Relaxed point defects in Hg2ZnSe3 (Cc)

Each is one defect in a periodic cell, named by the atoms that it adds and removes. Nearby atoms may have rearranged, and its site needn't be the most stable one. Unless it was free, the lattice is the bulk crystal's, which may come from another functional.

One interstitial N atom (Hg24NSe36Zn12, net moment 1.2 μB), relaxed in r2SCAN+rVV10 with the lattice free:
73
Lattice="-0.0172 -12.7317 -0.0939 8.5716 -19.0352 6.7986 3.8817 -18.94 20.563" pbc="T T T"
Zn 2.257 -12.051 3.336
Hg 2.498 -15.993 3.361
Hg 2.471 -7.62 3.371
N 2.11 -12.282 5.283
Se 6.037 -18.12 5.761
Se 6.249 -26.513 5.911
Se 2.584 -20.043 5.935
Se 6.16 -22.013 6.008
Se 2.451 -15.684 5.979
Se 2.951 -10.853 5.979
Zn 1.283 -13.59 6.468
Zn 4.891 -20.057 6.741
Hg 1.292 -17.895 6.825
Hg 4.951 -15.956 6.865
Hg 5.328 -24.345 7.024
Se 8.602 -30.731 9.243
Se 8.564 -26.297 9.183
Se 4.839 -19.929 9.199
Se 8.538 -22.359 9.444
Se 4.912 -16.002 9.499
Se 5.095 -24.324 9.606
Hg 7.49 -28.508 10.142
Hg 3.744 -22.115 10.191
Hg 7.281 -20.127 10.211
Zn 3.717 -18.003 10.235
Hg 3.636 -13.795 10.23
Zn 7.451 -24.379 10.253
Se 7.426 -24.476 12.699
Se 3.71 -18.098 12.695
Se 7.481 -32.863 12.755
Se 7.306 -28.428 12.804
Se 3.866 -26.462 12.799
Se 3.694 -22.022 12.86
Hg 6.162 -30.727 13.593
Zn 6.181 -26.396 13.576
Hg 6.196 -22.335 13.662
Hg 9.649 -28.249 13.941
Se 9.871 -32.48 15.822
Se 6.151 -26.253 16.05
Se 6.331 -30.65 16.24
Se 9.974 -36.941 16.264
Se 6.201 -22.317 16.308
Se 9.746 -28.568 16.497
Hg 8.75 -34.636 16.859
Zn 8.652 -30.691 17.001
Hg 5.033 -28.466 17.024
Zn 5.014 -24.32 17.062
Hg 4.953 -20.099 17.05
Hg 8.522 -26.263 17.219
Se 8.665 -34.71 19.547
Se 8.69 -30.797 19.464
Se 5.025 -24.405 19.52
Se 5.222 -32.732 19.613
Se 8.783 -39.152 19.735
Se 5.027 -28.339 19.677
Hg 11.123 -43.332 20.408
Hg 7.484 -36.912 20.398
Zn 7.533 -32.73 20.399
Zn 11.115 -39.058 20.462
Hg 11.141 -34.944 20.506
Zn 3.872 -26.347 20.481
Hg 7.535 -28.664 20.569
Hg 4.029 -22.171 20.569
Se 7.479 -32.725 22.849
Se 11.059 -38.984 22.923
Se 11.275 -43.268 23.069
Se 7.635 -37.065 23.056
Se 11.078 -34.981 23.145
Se 7.382 -28.864 23.19
Hg 9.84 -41.172 23.941
Zn 9.938 -37.014 23.861
Hg 9.919 -32.674 23.882
Hg 12.384 -49.631 27.138
